Relaxed structures: P-3m1 Ta2C(10-10) on Pbcn MgNb2O6(110)

5 cells of Ta2C(10-10) on 1 of MgNb2O6(110), with [0001] along [001]; the film is strained by +1.6% and −1.7% in the plane and +0.0% along its normal. The learned potential PET-MAD placed the film on the substrate, for up to three pairs of terminations. DFT then relaxed up to 6 Å on each side of the interface, with the rest of the substrate held and the rest of the film rigid, and the same atoms of each slab alone.

The interface (25 C, 16 Mg, 32 Nb, 96 O and 50 Ta atoms), relaxed in r2SCAN+rVV10:
219
Lattice="5.0143 0 0 0 15.2552 0 0 0 48" pbc="T T F"
O 2.719 7.201 7.04
O 4.798 14.829 7.044
O 2.227 4.465 7.799
O 0.282 12.093 7.795
O 2.836 1.592 7.92
O 4.68 9.217 7.922
Mg 1.293 0.384 8.018
Nb 3.44 5.854 7.986
Mg 1.21 8.012 8.016
Nb 4.08 13.479 7.987
O 0.294 6.285 8.323
O 2.212 13.914 8.322
O 4.566 3.9 8.883
O 2.956 11.528 8.877
Nb 3.636 2.23 9.366
Nb 3.883 9.858 9.367
O 0.297 1.298 9.484
O 2.208 8.926 9.482
Nb 1.12 4.806 9.575
Nb 1.387 12.434 9.574
O 2.741 6.151 9.7
O 4.78 13.774 9.702
O 2.072 3.257 10.237
O 0.435 10.887 10.235
O 2.79 0.79 10.573
O 4.729 8.421 10.577
O 0.438 5.556 11.099
O 2.07 13.183 11.097
Nb 1.197 1.511 11.395
Mg 3.782 6.717 11.369
Nb 1.309 9.139 11.395
Mg 3.74 14.344 11.368
O 4.579 2.722 11.501
O 2.942 10.354 11.499
O 0.429 0.021 12.046
O 2.079 7.651 12.046
O 2.961 5.082 12.39
O 4.561 12.709 12.391
O 2.104 2.35 12.893
O 0.403 9.977 12.893
Nb 3.751 3.592 13.019
Nb 3.771 11.22 13.019
Mg 1.254 6.005 13.065
Mg 1.254 13.633 13.065
O 4.572 7.154 13.211
O 2.949 14.782 13.211
O 0.36 4.271 13.775
O 2.147 11.899 13.775
O 4.611 1.827 14.196
O 2.911 9.454 14.196
Nb 3.751 0.152 14.7
Nb 3.771 7.779 14.7
O 2.147 6.766 14.777
O 0.36 14.394 14.777
O 2.867 3.824 14.888
O 4.654 11.452 14.888
Nb 1.244 2.811 14.965
Nb 1.264 10.439 14.965
O 2.104 1.136 15.469
O 0.403 8.764 15.469
O 4.654 6.319 15.89
O 2.867 13.947 15.89
O 0.442 3.436 16.454
O 2.065 11.064 16.454
Mg 3.761 4.586 16.6
Nb 1.264 6.998 16.646
Mg 3.761 12.213 16.6
Nb 1.244 14.626 16.646
O 4.611 0.613 16.772
O 2.911 8.241 16.772
O 2.065 5.516 17.289
O 0.442 13.144 17.289
O 2.949 2.956 17.651
O 4.572 10.584 17.651
O 2.104 0.232 18.168
O 0.403 7.859 18.168
Nb 3.751 1.474 18.294
Mg 1.254 3.887 18.34
Nb 3.771 9.102 18.294
Mg 1.254 11.514 18.34
O 4.572 5.036 18.486
O 2.949 12.664 18.486
O 0.36 2.153 19.05
O 2.147 9.781 19.05
O 2.911 7.336 19.471
O 4.611 14.964 19.471
Nb 3.771 5.661 19.975
Nb 3.751 13.289 19.975
O 2.147 4.648 20.052
O 0.36 12.276 20.052
Nb 1.244 0.693 20.24
O 2.867 1.706 20.163
Nb 1.264 8.321 20.24
O 4.654 9.334 20.163
O 0.403 6.646 20.744
O 2.104 14.273 20.744
O 4.654 4.201 21.165
O 2.867 11.829 21.165
O 0.442 1.318 21.729
O 2.065 8.946 21.729
Mg 3.761 2.467 21.875
Nb 1.264 4.88 21.921
Mg 3.761 10.095 21.875
Nb 1.244 12.508 21.921
O 2.911 6.123 22.047
O 4.611 13.75 22.047
O 0.421 11.037 22.541
O 2.102 3.432 22.609
O 2.899 0.89 22.924
O 4.633 8.465 22.881
O 0.335 5.631 23.374
O 2.066 13.352 23.442
Nb 3.904 6.926 23.502
Nb 3.632 14.587 23.49
Mg 1.267 9.439 23.646
Mg 1.296 1.831 23.715
O 4.691 2.99 23.901
O 2.881 10.622 23.856
O 0.058 0.191 24.497
O 4.578 12.987 24.639
O 2.606 7.918 24.662
O 3.044 5.472 24.924
O 0.159 7.198 25.216
O 0.18 10.203 25.213
Nb 3.721 11.393 25.282
Nb 4.06 3.854 25.37
O 2.543 14.856 25.358
O 2.506 2.692 25.514
Nb 0.97 13.87 25.783
Mg 4.093 8.594 25.923
Mg 3.734 0.981 26.045
Nb 1.704 6.534 26.041
O 0.713 4.825 26.255
O 2.179 12.277 26.268
O 4.863 2.471 26.713
O 3.11 10.035 26.953
O 4.867 12.096 27.024
O 4.952 14.8 27.005
O 3.116 7.264 27.293
O 0.471 8.814 27.293
O 3.262 4.426 27.367
Nb 1.556 3.285 27.487
Nb 1.238 10.607 27.525
O 2.711 1.276 27.772
Ta 3.93 2.799 28.73
Ta 3.881 8.87 28.701
Ta 3.846 12.006 28.742
Ta 3.801 5.869 28.753
Ta 3.885 15.159 28.822
C 0.266 4.346 29.386
C 0.214 1.259 29.514
C 0.098 7.385 29.534
C 0.111 10.466 29.459
C 0.044 13.513 29.561
Ta 1.378 5.888 30.322
Ta 1.41 2.795 30.417
Ta 1.336 8.935 30.384
Ta 1.352 11.991 30.351
Ta 1.323 14.968 30.46
Ta 3.912 4.334 31.329
Ta 3.876 10.448 31.341
Ta 3.858 1.315 31.385
Ta 3.846 7.394 31.373
Ta 3.824 13.494 31.387
C 0.171 2.823 32.242
C 0.168 5.868 32.207
C 0.149 8.922 32.214
C 0.147 11.965 32.226
C 0.144 15.014 32.25
Ta 1.427 1.287 33.123
Ta 1.445 4.353 33.096
Ta 1.423 7.391 33.1
Ta 1.432 10.442 33.102
Ta 1.421 13.475 33.127
Ta 3.916 2.823 34.036
Ta 3.916 5.874 34.036
Ta 3.916 8.925 34.036
Ta 3.916 11.976 34.036
Ta 3.916 15.027 34.036
C 0.178 1.285 34.933
C 0.178 4.336 34.933
C 0.178 7.387 34.933
C 0.178 10.438 34.933
C 0.178 13.489 34.933
Ta 1.457 2.795 35.829
Ta 1.457 5.846 35.829
Ta 1.457 8.897 35.829
Ta 1.457 11.948 35.829
Ta 1.457 14.999 35.829
Ta 3.933 1.279 36.753
Ta 3.933 4.33 36.753
Ta 3.933 7.381 36.753
Ta 3.933 10.432 36.753
Ta 3.933 13.483 36.753
C 0.184 2.801 37.645
C 0.184 5.853 37.645
C 0.184 8.903 37.645
C 0.184 11.955 37.645
C 0.184 15.006 37.645
Ta 1.521 1.272 38.455
Ta 1.521 4.324 38.455
Ta 1.521 7.375 38.455
Ta 1.521 10.425 38.455
Ta 1.521 13.477 38.455
Ta 4.031 2.8 39.485
Ta 4.031 5.851 39.485
Ta 4.031 8.902 39.485
Ta 4.031 11.953 39.485
Ta 4.031 15.004 39.485
C 0.275 1.273 40.389
C 0.275 4.324 40.389
C 0.275 7.375 40.389
C 0.275 10.426 40.389
C 0.275 13.477 40.389
Ta 1.552 2.796 40.952
Ta 1.552 5.847 40.952
Ta 1.552 8.898 40.952
Ta 1.552 11.949 40.952
Ta 1.552 15 40.952

The strained slab of P-3m1 Ta2C(10-10) alone (25 C and 50 Ta atoms), relaxed in r2SCAN+rVV10:
75
Lattice="5.0143 0 0 0 15.2552 0 0 0 25.6" pbc="T T F"
Ta 3.766 2.863 6.739
Ta 3.766 5.914 6.739
Ta 3.766 8.965 6.739
Ta 3.766 12.016 6.739
Ta 3.766 15.067 6.739
C 0.058 1.337 7.32
C 0.058 4.388 7.32
C 0.058 7.439 7.32
C 0.058 10.49 7.32
C 0.058 13.541 7.32
Ta 1.299 2.862 8.217
Ta 1.299 5.913 8.217
Ta 1.299 8.964 8.217
Ta 1.299 12.015 8.217
Ta 1.299 15.066 8.217
Ta 3.828 1.338 9.253
Ta 3.828 4.389 9.253
Ta 3.828 7.44 9.253
Ta 3.828 10.491 9.253
Ta 3.828 13.542 9.253
C 0.147 2.862 10.09
C 0.147 5.913 10.09
C 0.147 8.964 10.09
C 0.147 12.015 10.09
C 0.147 15.066 10.09
Ta 1.421 1.333 10.968
Ta 1.421 4.385 10.968
Ta 1.421 7.436 10.968
Ta 1.421 10.487 10.968
Ta 1.421 13.538 10.968
Ta 3.904 2.869 11.902
Ta 3.904 5.92 11.902
Ta 3.904 8.971 11.902
Ta 3.904 12.022 11.902
Ta 3.904 15.073 11.902
C 0.165 1.331 12.798
C 0.165 4.382 12.798
C 0.165 7.433 12.798
C 0.165 10.484 12.798
C 0.165 13.535 12.798
Ta 1.445 2.84 13.694
Ta 1.445 5.891 13.694
Ta 1.445 8.942 13.694
Ta 1.445 11.993 13.694
Ta 1.445 15.044 13.694
Ta 3.921 1.325 14.619
Ta 3.921 4.376 14.619
Ta 3.921 7.427 14.619
Ta 3.921 10.478 14.619
Ta 3.921 13.529 14.619
C 0.172 2.847 15.511
C 0.172 5.898 15.511
C 0.172 8.949 15.511
C 0.172 12 15.511
C 0.172 15.051 15.511
Ta 1.509 1.318 16.321
Ta 1.509 4.369 16.321
Ta 1.509 7.42 16.321
Ta 1.509 10.471 16.321
Ta 1.509 13.522 16.321
Ta 4.019 2.845 17.35
Ta 4.019 5.896 17.35
Ta 4.019 8.947 17.35
Ta 4.019 11.998 17.35
Ta 4.019 15.05 17.35
C 0.263 1.318 18.254
C 0.263 4.369 18.254
C 0.263 7.42 18.254
C 0.263 10.471 18.254
C 0.263 13.522 18.254
Ta 1.54 2.841 18.818
Ta 1.54 5.892 18.818
Ta 1.54 8.943 18.818
Ta 1.54 11.994 18.818
Ta 1.54 15.045 18.818

The interface (25 C, 16 Mg, 32 Nb, 96 O and 50 Ta atoms), relaxed in r2SCAN+rVV10:
219
Lattice="5.0143 0 0 0 15.2552 0 0 0 48" pbc="T T F"
O 2.719 7.201 6.896
O 4.798 14.829 6.901
O 2.227 4.465 7.656
O 0.282 12.093 7.652
O 2.836 1.592 7.777
Nb 3.44 5.854 7.843
O 4.68 9.217 7.778
Nb 4.08 13.479 7.843
Mg 1.293 0.384 7.875
Mg 1.21 8.012 7.872
O 0.294 6.285 8.18
O 2.212 13.914 8.179
O 4.566 3.9 8.739
O 2.956 11.528 8.733
Nb 3.636 2.23 9.222
Nb 3.883 9.858 9.223
O 0.297 1.298 9.34
O 2.208 8.926 9.339
Nb 1.12 4.806 9.432
Nb 1.387 12.434 9.431
O 2.741 6.151 9.557
O 4.78 13.774 9.558
O 2.072 3.257 10.093
O 0.435 10.887 10.091
O 2.79 0.79 10.43
O 4.729 8.421 10.433
O 0.438 5.556 10.955
O 2.07 13.183 10.954
Mg 3.782 6.717 11.225
Mg 3.74 14.344 11.224
Nb 1.197 1.511 11.252
Nb 1.309 9.139 11.252
O 4.579 2.722 11.357
O 2.942 10.354 11.355
O 0.429 0.021 11.902
O 2.079 7.651 11.902
O 2.961 5.082 12.246
O 4.561 12.709 12.247
O 2.104 2.35 12.75
O 0.403 9.977 12.75
Nb 3.751 3.592 12.876
Mg 1.254 6.005 12.922
Nb 3.771 11.22 12.876
Mg 1.254 13.633 12.922
O 4.572 7.154 13.067
O 2.949 14.782 13.067
O 0.36 4.271 13.632
O 2.147 11.899 13.632
O 4.611 1.827 14.053
O 2.911 9.454 14.053
Nb 3.751 0.152 14.557
O 2.147 6.766 14.633
Nb 3.771 7.779 14.557
O 0.36 14.394 14.633
O 2.867 3.824 14.744
O 4.654 11.452 14.744
Nb 1.244 2.811 14.821
Nb 1.264 10.439 14.821
O 2.104 1.136 15.325
O 0.403 8.764 15.325
O 4.654 6.319 15.746
O 2.867 13.947 15.746
O 0.442 3.436 16.311
O 2.065 11.064 16.311
Mg 3.761 4.586 16.456
Nb 1.264 6.998 16.502
Mg 3.761 12.213 16.456
Nb 1.244 14.626 16.502
O 4.611 0.613 16.628
O 2.911 8.241 16.628
O 2.065 5.516 17.146
O 0.442 13.144 17.146
O 2.949 2.956 17.507
O 4.572 10.584 17.507
O 2.104 0.232 18.025
O 0.403 7.859 18.025
Nb 3.751 1.474 18.151
Mg 1.254 3.887 18.197
Nb 3.771 9.102 18.151
Mg 1.254 11.514 18.197
O 4.572 5.036 18.342
O 2.949 12.664 18.342
O 0.36 2.153 18.907
O 2.147 9.781 18.907
O 2.911 7.336 19.328
O 4.611 14.964 19.328
Nb 3.771 5.661 19.832
Nb 3.751 13.289 19.832
O 2.147 4.648 19.908
O 0.36 12.276 19.908
O 2.867 1.706 20.02
O 4.654 9.334 20.02
Nb 1.244 0.693 20.096
Nb 1.264 8.321 20.096
O 0.403 6.646 20.6
O 2.104 14.273 20.6
O 4.654 4.201 21.021
O 2.867 11.829 21.021
O 0.442 1.318 21.586
O 2.065 8.946 21.586
Mg 3.761 2.467 21.731
Mg 3.761 10.095 21.731
Nb 1.264 4.88 21.777
Nb 1.244 12.508 21.777
O 2.911 6.123 21.903
O 4.611 13.75 21.903
O 0.405 11.059 22.437
O 2.103 3.424 22.452
O 2.895 0.873 22.727
O 4.64 8.47 22.785
O 0.412 5.707 23.247
O 2.01 13.42 23.277
Nb 3.615 14.589 23.318
Nb 3.889 6.917 23.368
Mg 1.254 9.395 23.549
Mg 1.309 1.842 23.553
O 4.669 2.953 23.7
O 2.833 10.626 23.661
O 0.052 0.198 24.36
O 2.582 7.833 24.468
O 3.029 5.343 24.595
O 4.479 12.992 24.559
Nb 3.616 11.356 25.134
O 2.551 14.875 25.147
Nb 3.951 3.753 25.175
O 0.099 10.164 25.205
O 2.49 2.445 25.293
O 0.167 7.185 25.303
Nb 0.95 13.971 25.524
O 1.851 12.307 25.815
Nb 1.699 6.298 25.901
O 0.591 4.538 25.986
Mg 4.008 8.592 25.959
Mg 3.665 0.821 26.051
O 2.861 10.129 26.601
O 4.703 2.288 26.712
O 2.962 4.51 26.944
O 4.937 14.662 26.949
O 2.905 7.325 26.977
O 4.322 12.088 27.12
Nb 1.475 3.038 27.227
Nb 1.09 10.922 27.228
O 2.449 1.119 27.672
O 0.041 9.211 27.795
Ta 4.127 13.552 28.61
Ta 3.631 10.65 28.666
Ta 4.017 1.912 28.799
Ta 3.746 4.742 28.765
Ta 3.773 7.64 28.8
Ta 1.536 0.167 29.396
Ta 1.207 6.206 29.732
Ta 1.203 9.25 29.666
Ta 1.325 12.332 29.696
Ta 1.269 3.243 29.854
C 2.715 13.868 30.381
C 2.649 1.644 30.502
C 2.538 7.727 30.541
C 2.573 10.758 30.544
C 2.605 4.742 30.597
Ta 3.954 0.107 31.34
Ta 3.862 9.256 31.404
Ta 3.895 12.302 31.389
Ta 3.87 3.198 31.47
Ta 3.881 6.235 31.46
Ta 1.391 1.607 32.316
Ta 1.357 10.807 32.338
Ta 1.411 13.853 32.267
Ta 1.355 4.711 32.403
Ta 1.356 7.763 32.363
C 2.69 0.105 33.179
C 2.632 3.157 33.249
C 2.642 6.232 33.249
C 2.644 9.276 33.235
C 2.656 12.328 33.212
Ta 3.931 1.634 34.125
Ta 3.931 4.685 34.125
Ta 3.931 7.736 34.125
Ta 3.931 10.787 34.125
Ta 3.931 13.838 34.125
Ta 1.375 0.137 35.018
Ta 1.375 3.188 35.018
Ta 1.375 6.239 35.018
Ta 1.375 9.29 35.018
Ta 1.375 12.341 35.018
C 2.651 1.649 35.915
C 2.651 4.7 35.915
C 2.651 7.751 35.915
C 2.651 10.803 35.915
C 2.651 13.854 35.915
Ta 3.929 0.12 36.815
Ta 3.929 3.172 36.815
Ta 3.929 6.223 36.815
Ta 3.929 9.274 36.815
Ta 3.929 12.325 36.815
Ta 1.371 1.649 37.665
Ta 1.371 4.699 37.665
Ta 1.371 7.751 37.665
Ta 1.371 10.802 37.665
Ta 1.371 13.853 37.665
C 2.65 0.123 38.606
C 2.65 3.174 38.606
C 2.65 6.225 38.606
C 2.65 9.276 38.606
C 2.65 12.327 38.606
Ta 3.883 1.646 39.556
Ta 3.883 4.697 39.556
Ta 3.883 7.748 39.556
Ta 3.883 10.799 39.556
Ta 3.883 13.85 39.556
Ta 1.444 0.122 40.384
Ta 1.444 3.174 40.384
Ta 1.444 6.224 40.384
Ta 1.444 9.275 40.384
Ta 1.444 12.327 40.384
C 2.54 1.646 41.116
C 2.54 4.697 41.116
C 2.54 7.749 41.116
C 2.54 10.8 41.116
C 2.54 13.851 41.116

The strained slab of P-3m1 Ta2C(10-10) alone (25 C and 50 Ta atoms), relaxed in r2SCAN+rVV10:
75
Lattice="5.0143 0 0 0 15.2552 0 0 0 25.6" pbc="T T F"
Ta 3.916 1.673 6.659
Ta 3.916 4.723 6.66
Ta 3.916 7.776 6.66
Ta 3.916 10.825 6.659
Ta 3.916 13.877 6.66
Ta 1.295 0.148 7.47
Ta 1.295 3.199 7.47
Ta 1.295 6.25 7.47
Ta 1.295 9.301 7.47
Ta 1.295 12.352 7.47
C 2.612 1.673 8.334
C 2.612 4.724 8.334
C 2.612 7.775 8.334
C 2.612 10.826 8.334
C 2.612 13.877 8.334
Ta 3.905 0.147 9.248
Ta 3.905 3.198 9.248
Ta 3.905 6.249 9.248
Ta 3.905 9.301 9.248
Ta 3.905 12.351 9.248
Ta 1.385 1.676 10.144
Ta 1.385 4.727 10.144
Ta 1.385 7.778 10.144
Ta 1.385 10.829 10.144
Ta 1.385 13.88 10.144
C 2.652 0.148 11.048
C 2.652 3.199 11.048
C 2.652 6.25 11.048
C 2.652 9.301 11.048
C 2.652 12.352 11.048
Ta 3.933 1.665 11.94
Ta 3.933 4.716 11.94
Ta 3.933 7.767 11.94
Ta 3.933 10.818 11.94
Ta 3.933 13.869 11.94
Ta 1.377 0.168 12.833
Ta 1.377 3.219 12.833
Ta 1.377 6.27 12.833
Ta 1.377 9.321 12.833
Ta 1.377 12.372 12.833
C 2.653 1.681 13.729
C 2.653 4.731 13.729
C 2.653 7.782 13.729
C 2.653 10.834 13.729
C 2.653 13.885 13.729
Ta 3.931 0.151 14.63
Ta 3.931 3.203 14.63
Ta 3.931 6.254 14.63
Ta 3.931 9.305 14.63
Ta 3.931 12.356 14.63
Ta 1.373 1.679 15.48
Ta 1.373 4.731 15.48
Ta 1.373 7.782 15.48
Ta 1.373 10.833 15.48
Ta 1.373 13.884 15.48
C 2.652 0.154 16.421
C 2.652 3.205 16.421
C 2.652 6.256 16.421
C 2.652 9.307 16.421
C 2.652 12.358 16.421
Ta 3.885 1.677 17.37
Ta 3.885 4.728 17.37
Ta 3.885 7.779 17.37
Ta 3.885 10.83 17.37
Ta 3.885 13.881 17.37
Ta 1.447 0.153 18.198
Ta 1.447 3.204 18.198
Ta 1.447 6.255 18.198
Ta 1.447 9.306 18.198
Ta 1.447 12.358 18.198
C 2.542 1.677 18.931
C 2.542 4.728 18.931
C 2.542 7.779 18.931
C 2.542 10.831 18.931
C 2.542 13.882 18.931

The interface (25 C, 16 Mg, 32 Nb, 96 O and 50 Ta atoms), relaxed in r2SCAN+rVV10:
219
Lattice="5.0143 0 0 0 15.2552 0 0 0 48" pbc="T T F"
O 2.719 7.201 6.886
O 4.798 14.829 6.89
O 2.227 4.465 7.646
O 0.282 12.093 7.641
O 2.836 1.592 7.767
Nb 3.44 5.854 7.832
O 4.68 9.217 7.768
Nb 4.08 13.479 7.833
Mg 1.293 0.384 7.864
Mg 1.21 8.012 7.862
O 0.294 6.285 8.169
O 2.212 13.914 8.169
O 4.566 3.9 8.729
O 2.956 11.528 8.723
Nb 3.636 2.23 9.212
Nb 3.883 9.858 9.213
O 0.297 1.298 9.33
O 2.208 8.926 9.328
Nb 1.12 4.806 9.421
Nb 1.387 12.434 9.421
O 2.741 6.151 9.547
O 4.78 13.774 9.548
O 2.072 3.257 10.083
O 0.435 10.887 10.081
O 2.79 0.79 10.42
O 4.729 8.421 10.423
O 0.438 5.556 10.945
O 2.07 13.183 10.944
Nb 1.197 1.511 11.242
Mg 3.782 6.717 11.215
Nb 1.309 9.139 11.242
Mg 3.74 14.344 11.214
O 4.579 2.722 11.347
O 2.942 10.354 11.345
O 0.429 0.021 11.892
O 2.079 7.651 11.892
O 2.961 5.082 12.236
O 4.561 12.709 12.237
O 2.104 2.35 12.74
O 0.403 9.977 12.74
Nb 3.751 3.592 12.865
Mg 1.254 6.005 12.912
Nb 3.771 11.22 12.865
Mg 1.254 13.633 12.912
O 4.572 7.154 13.057
O 2.949 14.782 13.057
O 0.36 4.271 13.621
O 2.147 11.899 13.621
O 4.611 1.827 14.042
O 2.911 9.454 14.042
Nb 3.751 0.152 14.547
Nb 3.771 7.779 14.547
O 2.147 6.766 14.623
O 0.36 14.394 14.623
O 2.867 3.824 14.734
O 4.654 11.452 14.734
Nb 1.244 2.811 14.811
Nb 1.264 10.439 14.811
O 2.104 1.136 15.315
O 0.403 8.764 15.315
O 4.654 6.319 15.736
O 2.867 13.947 15.736
O 0.442 3.436 16.3
O 2.065 11.064 16.3
Mg 3.761 4.586 16.446
Mg 3.761 12.213 16.446
Nb 1.264 6.998 16.492
Nb 1.244 14.626 16.492
O 4.611 0.613 16.618
O 2.911 8.241 16.618
O 2.065 5.516 17.136
O 0.442 13.144 17.136
O 2.949 2.956 17.497
O 4.572 10.584 17.497
O 2.104 0.232 18.015
O 0.403 7.859 18.015
Nb 3.751 1.474 18.14
Nb 3.771 9.102 18.14
Mg 1.254 3.887 18.186
Mg 1.254 11.514 18.186
O 4.572 5.036 18.332
O 2.949 12.664 18.332
O 0.36 2.153 18.896
O 2.147 9.781 18.896
O 2.911 7.336 19.317
O 4.611 14.964 19.317
Nb 3.771 5.661 19.822
Nb 3.751 13.289 19.822
O 2.147 4.648 19.898
O 0.36 12.276 19.898
O 2.867 1.706 20.009
O 4.654 9.334 20.009
Nb 1.244 0.693 20.086
Nb 1.264 8.321 20.086
O 0.403 6.646 20.59
O 2.104 14.273 20.59
O 4.654 4.201 21.011
O 2.867 11.829 21.011
O 0.442 1.318 21.575
O 2.065 8.946 21.575
Mg 3.761 2.467 21.721
Mg 3.761 10.095 21.721
Nb 1.264 4.88 21.767
Nb 1.244 12.508 21.767
O 2.911 6.123 21.893
O 4.611 13.75 21.893
O 2.124 3.442 22.396
O 0.426 11.033 22.433
O 2.894 0.861 22.646
O 4.593 8.481 22.816
O 0.494 5.814 23.329
O 2.007 13.359 23.295
Nb 3.608 14.609 23.327
Nb 3.851 6.929 23.403
Mg 1.274 9.357 23.425
Mg 1.299 1.81 23.499
O 4.735 3.129 23.514
O 2.83 10.581 23.628
O 0.11 0.171 24.191
O 2.332 7.778 24.296
O 3.084 5.373 24.683
O 4.453 12.843 24.651
O 2.576 2.541 25.055
Nb 4.072 3.702 25.095
O 2.627 14.97 25.078
Nb 3.284 11.287 25.237
O 4.861 7.355 25.368
Nb 1.013 13.894 25.365
Nb 1.457 6.37 25.556
O 4.705 10.213 25.875
O 0.697 4.664 25.969
Mg 3.976 0.679 26.072
O 0.041 2.274 26.061
O 2.042 12.504 26.074
Mg 3.554 8.534 26.445
O 2.204 10.031 26.355
O 0.157 14.562 26.753
Nb 1.679 2.816 26.993
O 2.389 7.026 26.981
O 3.101 4.078 27.371
O 2.895 1.339 27.479
Nb 0.64 10.344 27.747
O 4.033 8.917 28.492
O 4.068 11.693 28.694
C 1.508 8.908 28.817
C 1.576 11.709 28.833
C 1.125 2.703 28.872
C 1.256 5.73 28.889
C 1.448 14.725 28.945
Ta 2.494 1.102 29.385
Ta 2.493 4.257 29.382
Ta 2.569 7.28 29.369
Ta 2.664 13.239 29.607
Ta 2.859 10.277 29.652
Ta 0.164 8.772 30.429
Ta 0.115 5.753 30.486
Ta 0.199 11.761 30.47
Ta 0.19 14.82 30.487
Ta 0.095 2.65 30.605
C 1.44 7.242 31.332
C 1.384 1.122 31.394
C 1.367 4.19 31.371
C 1.458 10.257 31.418
C 1.448 13.306 31.399
Ta 2.682 5.675 32.245
Ta 2.659 2.652 32.253
Ta 2.735 8.71 32.252
Ta 2.75 11.796 32.294
Ta 2.703 14.883 32.284
Ta 0.153 1.122 33.228
Ta 0.158 4.187 33.218
Ta 0.191 7.23 33.192
Ta 0.209 10.269 33.193
Ta 0.198 13.322 33.196
C 1.468 2.645 34.082
C 1.468 5.696 34.082
C 1.468 8.747 34.082
C 1.468 11.798 34.082
C 1.468 14.849 34.082
Ta 2.748 1.104 34.978
Ta 2.748 4.155 34.978
Ta 2.748 7.206 34.978
Ta 2.748 10.257 34.978
Ta 2.748 13.308 34.978
Ta 0.192 2.658 35.871
Ta 0.192 5.709 35.871
Ta 0.192 8.76 35.871
Ta 0.192 11.811 35.871
Ta 0.192 14.862 35.871
C 1.474 1.124 36.771
C 1.474 4.175 36.771
C 1.474 7.226 36.771
C 1.474 10.277 36.771
C 1.474 13.328 36.771
Ta 2.743 2.645 37.642
Ta 2.743 5.696 37.642
Ta 2.743 8.747 37.642
Ta 2.743 11.798 37.642
Ta 2.743 14.849 37.642
Ta 0.223 1.122 38.581
Ta 0.223 4.173 38.581
Ta 0.223 7.224 38.581
Ta 0.223 10.275 38.581
Ta 0.223 13.326 38.581
C 1.521 2.647 39.452
C 1.521 5.699 39.452
C 1.521 8.749 39.452
C 1.521 11.8 39.452
C 1.521 14.852 39.452
Ta 2.817 1.121 40.322
Ta 2.817 4.172 40.322
Ta 2.817 7.223 40.322
Ta 2.817 10.274 40.322
Ta 2.817 13.325 40.322
Ta 0.226 2.647 41.137
Ta 0.226 5.698 41.137
Ta 0.226 8.749 41.137
Ta 0.226 11.8 41.137
Ta 0.226 14.851 41.137

The strained slab of P-3m1 Ta2C(10-10) alone (25 C and 50 Ta atoms), relaxed in r2SCAN+rVV10:
75
Lattice="5.0143 0 0 0 15.2552 0 0 0 25.6" pbc="T T F"
C 1.421 2.671 6.65
C 1.422 5.722 6.65
C 1.422 8.773 6.65
C 1.422 11.824 6.65
C 1.421 14.875 6.65
Ta 2.543 1.145 7.366
Ta 2.544 4.196 7.366
Ta 2.544 7.247 7.366
Ta 2.544 10.298 7.366
Ta 2.544 13.349 7.366
Ta 0.125 2.671 8.225
Ta 0.126 5.722 8.225
Ta 0.126 8.773 8.225
Ta 0.126 11.824 8.225
Ta 0.125 14.875 8.225
C 1.354 1.145 9.171
C 1.354 4.196 9.171
C 1.354 7.247 9.171
C 1.354 10.298 9.171
C 1.354 13.349 9.171
Ta 2.646 2.67 10.082
Ta 2.646 5.721 10.082
Ta 2.646 8.772 10.082
Ta 2.646 11.823 10.082
Ta 2.646 14.874 10.082
Ta 0.11 1.149 10.973
Ta 0.11 4.2 10.973
Ta 0.11 7.251 10.973
Ta 0.11 10.302 10.973
Ta 0.11 13.353 10.973
C 1.388 2.672 11.873
C 1.388 5.723 11.873
C 1.388 8.774 11.873
C 1.388 11.825 11.873
C 1.388 14.876 11.873
Ta 2.668 1.131 12.769
Ta 2.668 4.182 12.769
Ta 2.668 7.233 12.769
Ta 2.668 10.284 12.769
Ta 2.668 13.335 12.769
Ta 0.112 2.685 13.663
Ta 0.112 5.736 13.663
Ta 0.112 8.787 13.663
Ta 0.112 11.838 13.663
Ta 0.112 14.889 13.663
C 1.394 1.15 14.562
C 1.394 4.202 14.562
C 1.394 7.253 14.562
C 1.394 10.303 14.562
C 1.394 13.355 14.562
Ta 2.663 2.671 15.434
Ta 2.663 5.723 15.434
Ta 2.663 8.774 15.434
Ta 2.663 11.825 15.434
Ta 2.663 14.876 15.434
Ta 0.143 1.149 16.373
Ta 0.143 4.2 16.373
Ta 0.143 7.251 16.373
Ta 0.143 10.302 16.373
Ta 0.143 13.353 16.373
C 1.441 2.674 17.243
C 1.441 5.725 17.243
C 1.441 8.776 17.243
C 1.441 11.827 17.243
C 1.441 14.878 17.243
Ta 2.738 1.148 18.113
Ta 2.738 4.199 18.113
Ta 2.738 7.25 18.113
Ta 2.738 10.301 18.113
Ta 2.738 13.352 18.113
Ta 0.146 2.674 18.928
Ta 0.146 5.725 18.928
Ta 0.146 8.776 18.928
Ta 0.146 11.827 18.928
Ta 0.146 14.878 18.928
